Relaxed surfaces of Sc2PAs (R-3m)

Miller indices refer to the conventional cell with roughly a = 3.8 Å, c = 18.7 Å. A slab's termination, or an adsorbate's site, needn't be the most stable one. Unless it was free, the lattice is the bulk crystal's, which may come from another functional.

A (10-14) slab (4 As, 4 P and 8 Sc atoms), relaxed in RPBE:
16
Lattice="3.848 0 0 0 7.7091 0 0 0 23.1331" pbc="T T F"
As 1.924 1.926 7.338
P 1.924 5.791 7.434
Sc 0 3.908 7.579
Sc 0 7.667 7.624
P 0 0.003 10.234
Sc 1.924 1.881 10.195
As 0 3.849 10.236
Sc 1.924 5.827 10.15
Sc 0 0.039 12.938
P 1.924 1.917 12.899
As 1.924 5.78 12.897
Sc 0 3.803 12.983
Sc 1.924 1.963 15.509
Sc 1.924 5.722 15.554
P 0 3.838 15.699
As 0 7.704 15.795

A (10-14) slab with O added as an adsorbate (8 As, 1 O, 8 P and 16 Sc atoms), relaxed in RPBE with the first 16 atoms held:
33
Lattice="7.6959 0 0 0 7.7091 0 0 0 23.1331" pbc="T T F"
As 1.924 1.926 6.088
As 5.772 1.926 6.088
P 1.924 5.791 6.184
P 5.772 5.791 6.184
Sc 0 3.908 6.329
Sc 3.848 3.908 6.329
Sc 0 7.667 6.374
Sc 3.848 7.667 6.374
Sc 1.924 1.881 8.945
Sc 5.772 1.881 8.945
Sc 1.924 5.827 8.9
Sc 5.772 5.827 8.9
P 0 0.003 8.984
P 3.848 0.003 8.984
As 0 3.849 8.986
As 3.848 3.849 8.986
P 5.781 1.901 11.635
As 5.784 5.802 11.637
Sc 0.018 0.043 11.705
Sc 3.834 0.042 11.683
P 1.925 1.931 11.676
Sc 0.012 3.803 11.701
Sc 3.874 3.807 11.728
As 1.923 5.772 11.679
Sc 5.719 1.848 14.244
Sc 1.936 2.066 14.331
P 4.015 3.845 14.337
Sc 5.718 5.854 14.293
Sc 1.931 5.626 14.378
P 7.459 3.846 14.466
As 0.049 0.003 14.563
As 3.777 0 14.597
O 1.239 3.832 15.341

A (10-14) slab with O added as an adsorbate (8 As, 1 O, 8 P and 16 Sc atoms), relaxed in RPBE with the first 16 atoms held:
33
Lattice="7.6959 0 0 0 7.7091 0 0 0 23.1331" pbc="T T F"
As 1.924 1.926 6.088
As 5.772 1.926 6.088
P 1.924 5.791 6.184
P 5.772 5.791 6.184
Sc 0 3.908 6.329
Sc 3.848 3.908 6.329
Sc 0 7.667 6.374
Sc 3.848 7.667 6.374
Sc 1.924 1.881 8.945
Sc 5.772 1.881 8.945
Sc 1.924 5.827 8.9
Sc 5.772 5.827 8.9
P 0 0.003 8.984
P 3.848 0.003 8.984
As 0 3.849 8.986
As 3.848 3.849 8.986
P 1.958 1.907 11.624
P 5.738 1.907 11.624
Sc 3.848 0.007 11.695
Sc 0 0.057 11.668
Sc 0 3.756 11.726
Sc 3.848 3.826 11.722
As 1.894 5.782 11.688
As 5.801 5.782 11.688
Sc 2.1 1.985 14.232
Sc 5.596 1.984 14.233
P 7.695 3.556 14.338
Sc 1.785 5.684 14.391
Sc 5.909 5.684 14.389
P 3.848 3.896 14.485
As 0.001 0.359 14.618
As 3.847 7.606 14.561
O 7.695 6.255 15.295
